Relaxed structures from a DFT study of a neutral C atom on Ge's site in clean Ge(001)-2×1

They can include metastable forms and reference structures, such as a clean host or a free molecule. Learned potentials proposed many of the starting structures, and made any amorphous part.

A slab (CGe111H16), relaxed in r2SCAN+rVV10 with the first 32 atoms held:
128
Lattice="11.3144 0 0 0 11.3144 0 0 0 32.5" pbc="T T F"
H 3.415 0.586 6
H 9.072 0.586 6
H 5.071 2.242 6
H 10.728 2.242 6
H 0.586 3.415 6
H 6.244 3.415 6
H 2.242 5.071 6
H 7.899 5.071 6
H 3.415 6.244 6
H 9.072 6.244 6
H 5.071 7.899 6
H 10.728 7.899 6
H 0.586 9.072 6
H 6.244 9.072 6
H 2.242 10.728 6
H 7.899 10.728 6
Ge 4.243 1.414 7
Ge 9.9 1.414 7
Ge 1.414 4.243 7
Ge 7.072 4.243 7
Ge 4.243 7.072 7
Ge 9.9 7.072 7
Ge 1.414 9.9 7
Ge 7.072 9.9 7
Ge 0 0 8.414
Ge 5.657 0 8.414
Ge 2.829 2.829 8.414
Ge 8.486 2.829 8.414
Ge 0 5.657 8.414
Ge 5.657 5.657 8.414
Ge 2.829 8.486 8.414
Ge 8.486 8.486 8.414
Ge 1.414 1.415 9.818
Ge 7.071 1.415 9.826
Ge 4.243 4.243 9.825
Ge 9.901 4.242 9.816
Ge 1.415 7.071 9.826
Ge 7.072 7.072 9.817
Ge 4.242 9.901 9.817
Ge 9.9 9.9 9.825
Ge 2.828 0 11.225
Ge 8.486 0 11.24
Ge 0 2.828 11.225
Ge 5.656 2.83 11.24
Ge 2.83 5.657 11.24
Ge 8.486 5.656 11.222
Ge -0.001 8.486 11.24
Ge 5.656 8.487 11.222
Ge 4.237 1.408 12.645
Ge 9.906 1.42 12.645
Ge 1.408 4.237 12.645
Ge 7.078 4.252 12.644
Ge 4.252 7.078 12.644
Ge 9.893 7.063 12.643
Ge 1.42 9.906 12.645
Ge 7.063 9.893 12.643
Ge 0.005 0.005 14.058
Ge 2.817 2.817 14.058
Ge 8.495 2.84 14.054
Ge 5.67 5.67 14.059
Ge 11.307 5.651 14.058
Ge 2.84 8.495 14.054
Ge 8.47 8.47 14.054
Ge 5.651 11.308 14.058
Ge 7.074 1.419 15.443
Ge 4.244 4.245 15.435
Ge 1.418 7.075 15.443
Ge 9.891 9.891 15.436
Ge 1.41 1.411 15.498
Ge 9.9 4.244 15.494
Ge 7.072 7.072 15.511
Ge 4.244 9.901 15.494
Ge 5.655 2.834 16.841
Ge 2.833 5.655 16.84
Ge 11.309 8.486 16.84
Ge 8.484 11.309 16.839
Ge 11.309 2.829 16.92
Ge 8.493 5.653 16.93
Ge 5.652 8.493 16.93
Ge 2.828 11.31 16.919
Ge 4.265 1.449 18.287
Ge 9.872 1.374 18.292
Ge 7.043 4.21 18.3
Ge 1.449 4.265 18.287
Ge 4.209 7.043 18.299
Ge 9.946 7.092 18.306
Ge 1.375 9.873 18.293
Ge 7.091 9.946 18.306
Ge 5.677 0.064 19.72
Ge 8.433 2.754 19.705
Ge 2.869 2.87 19.712
Ge 5.625 5.627 19.706
Ge 0.065 5.678 19.72
Ge 2.754 8.433 19.705
Ge 8.537 8.537 19.692
Ge 11.297 11.298 19.726
Ge 9.921 4.187 20.97
Ge 7.089 7.094 20.984
Ge 4.184 9.923 20.972
Ge 1.432 1.435 21.058
Ge 4.242 4.242 21.224
Ge 9.911 9.911 21.227
Ge 7.039 1.432 21.281
Ge 1.432 7.04 21.281
Ge 8.47 5.583 22.296
Ge 5.58 8.474 22.3
Ge 11.292 2.822 22.442
Ge 2.817 11.295 22.443
Ge 8.497 0.001 22.69
Ge 5.645 2.893 22.745
Ge 2.894 5.646 22.745
Ge 0 8.497 22.69
Ge 9.819 6.931 23.902
Ge 6.934 9.819 23.907
Ge 4.066 1.463 24.045
Ge 1.466 4.065 24.046
Ge 7.08 4.511 24.017
Ge 4.51 7.081 24.02
Ge 9.823 1.595 24.058
Ge 1.595 9.822 24.061
C 6.277 6.277 24.46
Ge 7.593 7.591 24.686
Ge 0.686 0.685 24.829
Ge 10.605 4.823 24.825
Ge 4.825 10.602 24.826
Ge 8.754 3.337 25.627
Ge 3.337 8.756 25.63
Ge 2.367 2.365 25.654

A slab (CGe111H16), relaxed in r2SCAN+rVV10 with the first 32 atoms held:
128
Lattice="11.3144 0 0 0 11.3144 0 0 0 32.5" pbc="T T F"
H 3.415 0.586 6
H 9.072 0.586 6
H 5.071 2.242 6
H 10.728 2.242 6
H 0.586 3.415 6
H 6.244 3.415 6
H 2.242 5.071 6
H 7.899 5.071 6
H 3.415 6.244 6
H 9.072 6.244 6
H 5.071 7.899 6
H 10.728 7.899 6
H 0.586 9.072 6
H 6.244 9.072 6
H 2.242 10.728 6
H 7.899 10.728 6
Ge 4.243 1.414 7
Ge 9.9 1.414 7
Ge 1.414 4.243 7
Ge 7.072 4.243 7
Ge 4.243 7.072 7
Ge 9.9 7.072 7
Ge 1.414 9.9 7
Ge 7.072 9.9 7
Ge 0 0 8.414
Ge 5.657 0 8.414
Ge 2.829 2.829 8.414
Ge 8.486 2.829 8.414
Ge 0 5.657 8.414
Ge 5.657 5.657 8.414
Ge 2.829 8.486 8.414
Ge 8.486 8.486 8.414
Ge 1.414 1.414 9.818
Ge 7.072 1.415 9.826
Ge 4.243 4.243 9.825
Ge 9.901 4.242 9.816
Ge 1.415 7.072 9.826
Ge 7.071 7.071 9.817
Ge 4.242 9.901 9.816
Ge 9.9 9.9 9.825
Ge 2.829 0 11.225
Ge 8.486 -0.001 11.24
Ge 0 2.829 11.225
Ge 5.657 2.83 11.24
Ge 2.83 5.657 11.24
Ge 8.487 5.656 11.222
Ge 0 8.486 11.24
Ge 5.656 8.487 11.223
Ge 4.237 1.409 12.644
Ge 9.905 1.421 12.645
Ge 1.409 4.237 12.644
Ge 7.08 4.25 12.644
Ge 4.25 7.079 12.644
Ge 9.893 7.063 12.644
Ge 1.421 9.905 12.645
Ge 7.063 9.893 12.644
Ge 0.012 0.012 14.056
Ge 2.823 2.823 14.056
Ge 8.491 2.835 14.058
Ge 11.304 5.645 14.057
Ge 5.676 5.676 14.056
Ge 2.835 8.491 14.058
Ge 8.474 8.474 14.054
Ge 5.645 11.304 14.057
Ge 7.067 1.411 15.446
Ge 4.251 4.252 15.432
Ge 1.41 7.068 15.446
Ge 9.898 9.898 15.432
Ge 1.418 1.417 15.496
Ge 9.898 4.239 15.496
Ge 7.078 7.077 15.511
Ge 4.24 9.897 15.496
Ge 5.656 2.839 16.839
Ge 2.839 5.657 16.839
Ge 11.304 8.487 16.84
Ge 8.487 11.305 16.839
Ge 11.311 2.826 16.92
Ge 8.496 5.655 16.93
Ge 5.656 8.496 16.931
Ge 2.827 11.311 16.92
Ge 4.268 1.449 18.284
Ge 9.877 1.367 18.29
Ge 7.05 4.21 18.299
Ge 1.45 4.268 18.283
Ge 4.211 7.05 18.3
Ge 9.939 7.1 18.311
Ge 1.368 9.876 18.29
Ge 7.101 9.939 18.31
Ge 5.72 0.096 19.712
Ge 2.836 2.836 19.704
Ge 8.466 2.775 19.699
Ge 5.61 5.61 19.704
Ge 0.097 5.719 19.712
Ge 2.776 8.466 19.701
Ge 8.513 8.513 19.721
Ge 11.255 11.254 19.731
Ge 9.964 4.22 20.945
Ge 4.217 9.969 20.947
Ge 1.386 1.39 21.041
Ge 7.052 7.057 21.018
Ge 4.217 4.217 21.197
Ge 7.101 1.449 21.283
Ge 1.45 7.099 21.284
Ge 9.881 9.878 21.266
Ge 8.555 5.616 22.315
Ge 5.612 8.559 22.318
Ge 2.837 0.004 22.415
Ge -0.001 2.841 22.413
Ge 5.63 2.875 22.704
Ge 2.876 5.628 22.705
Ge 11.3 8.475 22.745
Ge 8.479 11.298 22.742
Ge 4.279 1.26 24.026
Ge 10.015 1.457 24.029
Ge 1.263 4.272 24.024
Ge 6.995 4.558 23.963
Ge 9.891 6.838 24.008
Ge 4.56 6.99 23.968
Ge 6.845 9.888 24.008
Ge 1.464 10.01 24.029
C 6.329 6.326 24.477
Ge 7.655 7.651 24.693
Ge 2.125 2.118 24.783
Ge 9.113 3.614 24.892
Ge 3.625 9.112 24.892
Ge 0.45 0.444 25.603
Ge 10.901 5.241 25.659
Ge 5.252 10.902 25.66

A slab (CGe111H16), relaxed in r2SCAN+rVV10 with the first 32 atoms held:
128
Lattice="11.3144 0 0 0 11.3144 0 0 0 32.5" pbc="T T F"
H 3.415 0.586 6
H 9.072 0.586 6
H 5.071 2.242 6
H 10.728 2.242 6
H 0.586 3.415 6
H 6.244 3.415 6
H 2.242 5.071 6
H 7.899 5.071 6
H 3.415 6.244 6
H 9.072 6.244 6
H 5.071 7.899 6
H 10.728 7.899 6
H 0.586 9.072 6
H 6.244 9.072 6
H 2.242 10.728 6
H 7.899 10.728 6
Ge 4.243 1.414 7
Ge 9.9 1.414 7
Ge 1.414 4.243 7
Ge 7.072 4.243 7
Ge 4.243 7.072 7
Ge 9.9 7.072 7
Ge 1.414 9.9 7
Ge 7.072 9.9 7
Ge 0 0 8.414
Ge 5.657 0 8.414
Ge 2.829 2.829 8.414
Ge 8.486 2.829 8.414
Ge 0 5.657 8.414
Ge 5.657 5.657 8.414
Ge 2.829 8.486 8.414
Ge 8.486 8.486 8.414
Ge 1.416 1.413 9.818
Ge 7.071 1.416 9.825
Ge 4.243 4.244 9.824
Ge 9.899 4.241 9.818
Ge 1.413 7.073 9.824
Ge 7.073 7.07 9.818
Ge 4.243 9.899 9.818
Ge 9.9 9.901 9.823
Ge 2.831 0 11.229
Ge 8.486 0 11.236
Ge 0 2.826 11.224
Ge 5.659 2.833 11.24
Ge 2.828 5.658 11.236
Ge 8.485 5.654 11.229
Ge 0 8.488 11.239
Ge 5.657 8.483 11.225
Ge 4.242 1.412 12.644
Ge 9.906 1.417 12.644
Ge 1.408 4.238 12.639
Ge 4.247 7.075 12.643
Ge 9.897 7.065 12.643
Ge 1.419 9.907 12.648
Ge 7.066 9.895 12.639
Ge 7.075 4.25 12.655
Ge 0.003 0.004 14.063
Ge 2.817 2.822 14.052
Ge 8.501 2.835 14.059
Ge -0.001 5.652 14.055
Ge 5.654 5.665 14.068
Ge 2.842 8.496 14.057
Ge 8.472 8.472 14.05
Ge 5.659 11.312 14.054
Ge 1.429 7.066 15.446
Ge 9.896 9.881 15.444
Ge 1.411 1.421 15.489
Ge 7.088 1.407 15.452
Ge 4.233 4.233 15.457
Ge 9.905 4.25 15.49
Ge 7.059 7.082 15.497
Ge 4.247 9.913 15.486
Ge 5.658 2.812 16.847
Ge 0.003 8.467 16.843
Ge 2.827 0.007 16.907
Ge 0.01 2.844 16.918
Ge 2.832 5.657 16.872
Ge 8.472 5.655 16.904
Ge 5.656 8.514 16.926
Ge 8.499 11.296 16.86
Ge 4.265 1.433 18.301
Ge 9.898 1.387 18.282
Ge 7.033 4.219 18.284
Ge 1.431 4.278 18.33
Ge 4.223 7.073 18.3
Ge 9.909 7.085 18.283
Ge 1.385 9.879 18.271
Ge 7.088 9.946 18.332
Ge 8.41 2.739 19.67
Ge 2.912 2.896 19.723
Ge 5.65 5.658 19.707
Ge 11.283 5.67 19.738
Ge 2.753 8.448 19.703
Ge 8.552 8.535 19.71
Ge 0.015 11.303 19.705
Ge 5.662 0.043 19.767
Ge 1.541 1.377 21.018
Ge 9.891 4.093 21.007
Ge 7.192 7.014 21.031
Ge 4.251 9.818 21.039
Ge 4.269 4.314 21.236
Ge 1.34 7.089 21.205
Ge 9.91 9.956 21.194
Ge 7.036 1.464 21.274
Ge 0.055 2.714 22.395
Ge 5.703 8.379 22.404
Ge 2.965 0.003 22.484
Ge 8.469 5.431 22.487
Ge 2.745 5.681 22.63
Ge 5.841 3.127 22.749
Ge 11.294 8.559 22.658
Ge 8.45 11.3 22.655
C 7.094 4.478 23.665
Ge 1.287 4.166 23.935
Ge 9.677 1.67 23.976
Ge 4.133 7.188 23.991
Ge 9.679 7.218 24.008
Ge 6.989 9.774 23.962
Ge 1.507 10.008 24.017
Ge 4.154 1.685 24.087
Ge 6.312 6.142 24.461
Ge 10.423 5.065 24.687
Ge 4.892 10.767 24.744
Ge 0.547 0.871 24.758
Ge 8.351 3.57 25.172
Ge 7.838 7.93 25.526
Ge 2.273 2.535 25.59
Ge 3.261 9.007 25.606

A slab (CGe111H16), relaxed in r2SCAN+rVV10 with the first 32 atoms held:
128
Lattice="11.3144 0 0 0 11.3144 0 0 0 32.5" pbc="T T F"
H 3.415 0.586 6
H 9.072 0.586 6
H 5.071 2.242 6
H 10.728 2.242 6
H 0.586 3.415 6
H 6.244 3.415 6
H 2.242 5.071 6
H 7.899 5.071 6
H 3.415 6.244 6
H 9.072 6.244 6
H 5.071 7.899 6
H 10.728 7.899 6
H 0.586 9.072 6
H 6.244 9.072 6
H 2.242 10.728 6
H 7.899 10.728 6
Ge 4.243 1.414 7
Ge 9.9 1.414 7
Ge 1.414 4.243 7
Ge 7.072 4.243 7
Ge 4.243 7.072 7
Ge 9.9 7.072 7
Ge 1.414 9.9 7
Ge 7.072 9.9 7
Ge 0 0 8.414
Ge 5.657 0 8.414
Ge 2.829 2.829 8.414
Ge 8.486 2.829 8.414
Ge 0 5.657 8.414
Ge 5.657 5.657 8.414
Ge 2.829 8.486 8.414
Ge 8.486 8.486 8.414
Ge 1.414 1.414 9.818
Ge 7.072 1.415 9.824
Ge 4.244 4.243 9.825
Ge 9.899 4.244 9.818
Ge 1.415 7.072 9.824
Ge 7.07 7.071 9.818
Ge 4.242 9.901 9.818
Ge 9.901 9.899 9.824
Ge 2.829 0.002 11.229
Ge 8.486 -0.001 11.236
Ge 5.661 2.83 11.24
Ge 11.312 2.828 11.225
Ge 2.828 5.657 11.236
Ge 8.483 5.657 11.229
Ge 0.002 8.486 11.239
Ge 5.654 8.486 11.225
Ge 4.241 1.413 12.644
Ge 9.904 1.418 12.644
Ge 1.409 4.237 12.64
Ge 4.246 7.076 12.644
Ge 9.894 7.068 12.643
Ge 1.421 9.904 12.647
Ge 7.066 9.894 12.639
Ge 7.079 4.246 12.654
Ge 0.01 0.013 14.057
Ge 2.825 2.83 14.055
Ge 8.493 2.825 14.068
Ge 11.3 5.643 14.051
Ge 5.664 5.671 14.06
Ge 2.833 8.488 14.063
Ge 8.48 8.484 14.055
Ge 5.65 11.303 14.053
Ge 1.396 7.067 15.444
Ge 9.895 9.913 15.446
Ge 1.427 1.417 15.487
Ge 7.062 1.404 15.457
Ge 9.91 4.23 15.497
Ge 4.237 4.258 15.452
Ge 7.079 7.075 15.491
Ge 4.249 9.896 15.489
Ge 5.641 2.828 16.847
Ge 11.296 8.487 16.844
Ge 8.486 0.002 16.872
Ge 0.028 2.827 16.925
Ge 8.483 5.642 16.905
Ge 2.811 5.669 16.859
Ge 5.672 8.495 16.918
Ge 2.835 11.311 16.908
Ge 4.263 1.433 18.302
Ge 9.901 1.394 18.3
Ge 7.046 4.203 18.285
Ge 1.461 4.257 18.33
Ge 4.216 7.068 18.281
Ge 9.915 7.078 18.283
Ge 1.393 9.869 18.273
Ge 7.108 9.915 18.329
Ge 5.726 0.081 19.723
Ge 8.487 2.821 19.709
Ge 5.566 5.58 19.671
Ge 0.05 5.72 19.709
Ge 2.817 8.498 19.706
Ge 8.499 8.451 19.737
Ge 11.275 11.238 19.704
Ge 2.871 2.831 19.765
Ge 1.329 1.424 21.039
Ge 9.841 4.365 21.033
Ge 6.922 7.061 21.006
Ge 4.206 10.025 21.019
Ge 7.143 1.437 21.237
Ge 1.472 7.077 21.193
Ge 9.917 9.822 21.204
Ge 4.292 4.203 21.273
Ge 11.204 2.874 22.405
Ge 5.543 8.537 22.394
Ge 2.831 0.136 22.481
Ge 8.256 5.638 22.488
Ge 8.509 11.226 22.631
Ge 5.955 3.009 22.748
Ge 2.815 5.616 22.656
Ge 0.073 8.461 22.654
C 7.305 4.26 23.666
Ge 6.994 9.765 23.936
Ge 10.017 1.299 23.99
Ge 1.288 4.154 23.962
Ge 4.502 6.841 23.976
Ge 10.049 6.848 24.007
Ge 1.523 9.988 24.012
Ge 4.516 1.321 24.084
Ge 8.971 3.479 24.462
Ge 2.284 2.058 24.744
Ge 7.895 7.584 24.685
Ge 3.701 9.027 24.758
Ge 6.399 5.511 25.175
Ge 10.757 5.006 25.521
Ge 0.524 0.425 25.602
Ge 5.365 10.756 25.586

A slab (CGe111H16), relaxed in r2SCAN+rVV10 with the first 32 atoms held:
128
Lattice="11.3144 0 0 0 11.3144 0 0 0 32.5" pbc="T T F"
H 3.415 0.586 6
H 9.072 0.586 6
H 5.071 2.242 6
H 10.728 2.242 6
H 0.586 3.415 6
H 6.244 3.415 6
H 2.242 5.071 6
H 7.899 5.071 6
H 3.415 6.244 6
H 9.072 6.244 6
H 5.071 7.899 6
H 10.728 7.899 6
H 0.586 9.072 6
H 6.244 9.072 6
H 2.242 10.728 6
H 7.899 10.728 6
Ge 4.243 1.414 7
Ge 9.9 1.414 7
Ge 1.414 4.243 7
Ge 7.072 4.243 7
Ge 4.243 7.072 7
Ge 9.9 7.072 7
Ge 1.414 9.9 7
Ge 7.072 9.9 7
Ge 0 0 8.414
Ge 5.657 0 8.414
Ge 2.829 2.829 8.414
Ge 8.486 2.829 8.414
Ge 0 5.657 8.414
Ge 5.657 5.657 8.414
Ge 2.829 8.486 8.414
Ge 8.486 8.486 8.414
Ge 1.415 1.414 9.816
Ge 7.07 1.416 9.827
Ge 4.245 4.241 9.827
Ge 9.9 4.243 9.816
Ge 1.414 7.072 9.825
Ge 7.072 7.072 9.816
Ge 4.242 9.9 9.816
Ge 9.901 9.9 9.825
Ge 2.828 -0.001 11.224
Ge 8.485 0.001 11.237
Ge 0 2.829 11.221
Ge 5.657 2.829 11.249
Ge 2.83 5.656 11.237
Ge 8.486 5.658 11.224
Ge 0 8.486 11.242
Ge 5.657 8.486 11.222
Ge 9.906 1.421 12.639
Ge 1.409 4.236 12.64
Ge 4.25 7.077 12.639
Ge 9.894 7.064 12.646
Ge 1.42 9.908 12.646
Ge 7.064 9.895 12.64
Ge 4.232 1.402 12.651
Ge 7.081 4.255 12.651
Ge 0.002 0.009 14.055
Ge 2.808 2.814 14.057
Ge 8.506 2.843 14.057
Ge 11.312 5.648 14.055
Ge 5.662 5.671 14.061
Ge 2.845 8.496 14.052
Ge 8.469 8.476 14.052
Ge 5.651 11.301 14.061
Ge 7.074 1.424 15.433
Ge 4.238 4.235 15.434
Ge 1.423 7.075 15.435
Ge 9.89 9.899 15.436
Ge 1.397 1.413 15.503
Ge 9.918 4.243 15.503
Ge 7.065 7.083 15.504
Ge 4.251 9.887 15.504
Ge 8.477 0.006 16.835
Ge 5.657 2.831 16.838
Ge 2.832 5.653 16.835
Ge 0 8.488 16.827
Ge 8.489 5.659 16.903
Ge 2.828 11.311 16.903
Ge 0.001 2.828 16.956
Ge 5.658 8.485 16.961
Ge 4.267 1.435 18.276
Ge 9.837 1.384 18.314
Ge 7.05 4.222 18.279
Ge 1.476 4.272 18.316
Ge 4.218 6.999 18.318
Ge 9.929 7.099 18.271
Ge 1.389 9.872 18.274
Ge 7.096 9.97 18.319
Ge 5.665 0.075 19.748
Ge 8.368 2.766 19.734
Ge 2.949 2.889 19.733
Ge 5.647 5.583 19.75
Ge 0.023 5.684 19.687
Ge 2.763 8.411 19.679
Ge 8.555 8.559 19.677
Ge 11.288 11.288 19.685
Ge 1.432 1.454 20.951
Ge 9.863 4.221 20.956
Ge 7.092 7.123 20.962
Ge 4.205 9.868 20.964
Ge 1.416 7.022 21.206
Ge 9.907 9.94 21.205
Ge 6.875 1.565 21.363
Ge 4.447 4.082 21.364
Ge 2.87 0.061 22.322
Ge 11.307 2.839 22.349
Ge 8.417 5.617 22.324
Ge 5.65 8.498 22.374
C 5.661 2.821 22.512
Ge 8.448 0.027 22.664
Ge 2.877 5.619 22.665
Ge 0.005 8.48 22.67
Ge 4.345 1.634 23.662
Ge 6.985 3.991 23.67
Ge 9.91 1.54 23.959
Ge 1.436 4.092 23.967
Ge 9.732 7.009 23.956
Ge 4.19 7.256 23.977
Ge 7.162 9.69 23.987
Ge 1.605 9.931 23.962
Ge 6.259 6.164 24.608
Ge 5.086 10.769 24.598
Ge 0.796 0.762 24.731
Ge 10.546 4.861 24.726
Ge 2.615 2.442 25.423
Ge 8.727 3.185 25.42
Ge 3.384 9.097 25.544
Ge 7.962 7.844 25.551

A slab (CGe111H16), relaxed in r2SCAN+rVV10 with the first 32 atoms held:
128
Lattice="11.3144 0 0 0 11.3144 0 0 0 32.5" pbc="T T F"
H 3.415 0.586 6
H 9.072 0.586 6
H 5.071 2.242 6
H 10.728 2.242 6
H 0.586 3.415 6
H 6.244 3.415 6
H 2.242 5.071 6
H 7.899 5.071 6
H 3.415 6.244 6
H 9.072 6.244 6
H 5.071 7.899 6
H 10.728 7.899 6
H 0.586 9.072 6
H 6.244 9.072 6
H 2.242 10.728 6
H 7.899 10.728 6
Ge 4.243 1.414 7
Ge 9.9 1.414 7
Ge 1.414 4.243 7
Ge 7.072 4.243 7
Ge 4.243 7.072 7
Ge 9.9 7.072 7
Ge 1.414 9.9 7
Ge 7.072 9.9 7
Ge 0 0 8.414
Ge 5.657 0 8.414
Ge 2.829 2.829 8.414
Ge 8.486 2.829 8.414
Ge 0 5.657 8.414
Ge 5.657 5.657 8.414
Ge 2.829 8.486 8.414
Ge 8.486 8.486 8.414
Ge 1.414 1.414 9.816
Ge 7.07 1.416 9.827
Ge 4.245 4.241 9.827
Ge 9.9 4.244 9.816
Ge 1.414 7.072 9.825
Ge 7.071 7.071 9.816
Ge 4.243 9.901 9.816
Ge 9.9 9.9 9.825
Ge 2.828 0 11.224
Ge 8.485 0.001 11.237
Ge -0.001 2.829 11.222
Ge 5.657 2.829 11.25
Ge 2.83 5.656 11.237
Ge 8.486 5.658 11.224
Ge 0 8.486 11.242
Ge 5.656 8.486 11.221
Ge 9.905 1.421 12.64
Ge 1.409 4.235 12.639
Ge 4.249 7.077 12.64
Ge 9.892 7.066 12.647
Ge 1.422 9.907 12.646
Ge 7.064 9.894 12.639
Ge 4.231 1.404 12.651
Ge 7.084 4.254 12.651
Ge 0.01 0.016 14.052
Ge 2.814 2.824 14.061
Ge 8.499 2.834 14.061
Ge 11.304 5.64 14.052
Ge 5.671 5.678 14.058
Ge 2.837 8.488 14.055
Ge 8.476 8.485 14.055
Ge 5.643 11.293 14.057
Ge 7.061 1.413 15.434
Ge 4.249 4.249 15.434
Ge 1.41 7.064 15.436
Ge 9.9 9.912 15.436
Ge 1.403 1.42 15.504
Ge 9.913 4.234 15.504
Ge 7.073 7.088 15.503
Ge 4.244 9.881 15.503
Ge 8.479 0.01 16.836
Ge 5.652 2.829 16.838
Ge 2.833 5.656 16.836
Ge 11.31 8.486 16.827
Ge 8.489 5.657 16.902
Ge 2.827 11.311 16.902
Ge 0.002 2.827 16.961
Ge 5.659 8.485 16.956
Ge 4.263 1.435 18.28
Ge 9.832 1.39 18.321
Ge 7.05 4.218 18.275
Ge 1.488 4.267 18.318
Ge 4.215 7.01 18.317
Ge 9.928 7.095 18.275
Ge 1.386 9.87 18.27
Ge 7.103 9.963 18.314
Ge 5.719 0.117 19.734
Ge 8.411 2.822 19.749
Ge 5.598 5.535 19.733
Ge 0.076 5.722 19.679
Ge 2.801 8.463 19.687
Ge 8.511 8.511 19.686
Ge 11.243 11.244 19.677
Ge 2.903 2.839 19.75
Ge 1.356 1.401 20.961
Ge 9.925 4.289 20.965
Ge 7.023 7.06 20.953
Ge 4.255 9.946 20.956
Ge 1.466 7.066 21.206
Ge 9.864 9.889 21.205
Ge 6.925 1.608 21.362
Ge 4.407 4.035 21.365
Ge 2.859 0.078 22.327
Ge 8.416 5.624 22.326
Ge 5.632 8.5 22.349
Ge 11.291 2.84 22.373
C 5.67 2.82 22.513
Ge 8.462 0.032 22.663
Ge 2.869 5.602 22.665
Ge 0.012 8.477 22.67
Ge 4.508 1.492 23.673
Ge 6.86 4.132 23.663
Ge 10.116 1.313 23.987
Ge 1.239 4.278 23.972
Ge 9.887 6.87 23.969
Ge 4.398 7.037 23.971
Ge 6.955 9.873 23.952
Ge 1.488 10.06 23.953
Ge 2.335 2.211 24.609
Ge 9.039 3.389 24.597
Ge 7.738 7.673 24.726
Ge 3.636 9.242 24.727
Ge 6.052 5.86 25.425
Ge 5.314 11.058 25.418
Ge 10.718 5.086 25.544
Ge 0.65 0.513 25.551

A slab (CGe111H16), relaxed in r2SCAN+rVV10 with the first 32 atoms held:
128
Lattice="11.3144 0 0 0 11.3144 0 0 0 32.5" pbc="T T F"
H 3.415 0.586 6
H 9.072 0.586 6
H 5.071 2.242 6
H 10.728 2.242 6
H 0.586 3.415 6
H 6.244 3.415 6
H 2.242 5.071 6
H 7.899 5.071 6
H 3.415 6.244 6
H 9.072 6.244 6
H 5.071 7.899 6
H 10.728 7.899 6
H 0.586 9.072 6
H 6.244 9.072 6
H 2.242 10.728 6
H 7.899 10.728 6
Ge 4.243 1.414 7
Ge 9.9 1.414 7
Ge 1.414 4.243 7
Ge 7.072 4.243 7
Ge 4.243 7.072 7
Ge 9.9 7.072 7
Ge 1.414 9.9 7
Ge 7.072 9.9 7
Ge 0 0 8.414
Ge 5.657 0 8.414
Ge 2.829 2.829 8.414
Ge 8.486 2.829 8.414
Ge 0 5.657 8.414
Ge 5.657 5.657 8.414
Ge 2.829 8.486 8.414
Ge 8.486 8.486 8.414
Ge 1.414 1.415 9.82
Ge 7.071 1.414 9.822
Ge 4.243 4.243 9.822
Ge 9.898 4.245 9.82
Ge 1.415 7.071 9.823
Ge 7.074 7.069 9.82
Ge 4.243 9.899 9.82
Ge 9.9 9.901 9.822
Ge 2.829 0 11.229
Ge 8.486 0 11.235
Ge 5.656 2.828 11.234
Ge 11.312 2.831 11.226
Ge 2.829 5.657 11.235
Ge 8.486 5.657 11.237
Ge 0.001 8.487 11.234
Ge 5.659 8.483 11.226
Ge 4.242 1.41 12.644
Ge 9.902 1.42 12.642
Ge 1.409 4.242 12.643
Ge 7.069 4.241 12.649
Ge 4.248 7.073 12.643
Ge 9.902 7.074 12.649
Ge 1.415 9.904 12.644
Ge 7.07 9.894 12.642
Ge -0.001 0.007 14.055
Ge 2.817 2.819 14.051
Ge 8.489 2.83 14.061
Ge 0.004 5.66 14.062
Ge 5.653 5.654 14.061
Ge 2.84 8.495 14.051
Ge 8.482 8.484 14.061
Ge 5.658 11.307 14.055
Ge 1.41 1.412 15.483
Ge 7.077 1.4 15.463
Ge 4.225 4.233 15.458
Ge 9.898 4.251 15.476
Ge 1.432 7.082 15.458
Ge 7.074 7.063 15.476
Ge 4.247 9.903 15.483
Ge 9.894 9.914 15.463
Ge 5.645 2.811 16.85
Ge 0.012 8.504 16.85
Ge 2.828 0 16.903
Ge 8.485 0 16.901
Ge 11.307 2.834 16.889
Ge 2.828 5.657 16.879
Ge 8.486 5.657 16.904
Ge 5.665 8.48 16.889
Ge 4.255 1.418 18.306
Ge 9.883 1.44 18.316
Ge 7.041 4.209 18.271
Ge 1.394 4.267 18.297
Ge 4.264 7.047 18.297
Ge 9.93 7.106 18.271
Ge 1.402 9.897 18.306
Ge 7.088 9.875 18.316
Ge 11.304 0.023 19.713
Ge 8.43 2.828 19.733
Ge 2.857 2.893 19.684
Ge 5.685 5.632 19.719
Ge 11.287 5.682 19.719
Ge 2.8 8.421 19.684
Ge 8.542 8.486 19.733
Ge 5.667 11.291 19.713
Ge 1.406 1.511 21.043
Ge 4.25 9.804 21.043
Ge 9.684 4.438 21.106
Ge 7.287 6.878 21.106
Ge 7.052 1.378 21.177
Ge 4.257 4.261 21.169
Ge 1.401 7.053 21.169
Ge 9.92 9.936 21.177
C 8.485 5.658 22.182
Ge 2.828 0.001 22.402
Ge 11.193 2.94 22.43
Ge 5.776 8.376 22.43
Ge 8.486 -0.001 22.648
Ge 5.715 2.879 22.575
Ge 2.829 5.657 22.633
Ge 11.257 8.435 22.576
Ge 7.38 4.513 23.52
Ge 9.592 6.801 23.519
Ge 4.191 1.425 23.968
Ge 9.792 1.603 24.005
Ge 1.541 4.064 24.042
Ge 4.118 7.248 24.042
Ge 7.181 9.709 24.006
Ge 1.467 9.888 23.969
Ge 10.651 4.844 24.612
Ge 6.322 6.469 24.613
Ge 0.629 0.729 24.768
Ge 5.03 10.583 24.767
Ge 8.749 3.439 25.391
Ge 8.224 7.874 25.391
Ge 2.441 2.312 25.588
Ge 3.218 9.001 25.588
